Relaxed crystal structures

Th2SbO2 (I4/mmm), relaxed in r2SCAN:
{"group": "I4/mmm", "cell": {"a": 4.067, "c": 12.526}, "sites": [["Sb", "2a", 0, 0, 0], ["O", "4d", 0, 0.5, 0.25], ["Th", "4e", 0, 0, 0.353]]}

Th2O2Te (I4/mmm), relaxed in r2SCAN:
{"group": "I4/mmm", "cell": {"a": 4.079, "c": 12.501}, "sites": [["Te", "2a", 0, 0, 0], ["O", "4d", 0, 0.5, 0.25], ["Th", "4e", 0, 0, 0.3521]]}

AuTh2N2 (I4/mmm), relaxed in r2SCAN:
{"group": "I4/mmm", "cell": {"a": 4.066, "c": 12.621}, "sites": [["Au", "2a", 0, 0, 0], ["N", "4d", 0, 0.5, 0.25], ["Th", "4e", 0, 0, 0.3414]]}

PdTh2N2 (I4/mmm), relaxed in r2SCAN:
{"group": "I4/mmm", "cell": {"a": 3.992, "c": 12.734}, "sites": [["Pd", "2a", 0, 0, 0], ["N", "4d", 0, 0.5, 0.25], ["Th", "4e", 0, 0, 0.3434]]}
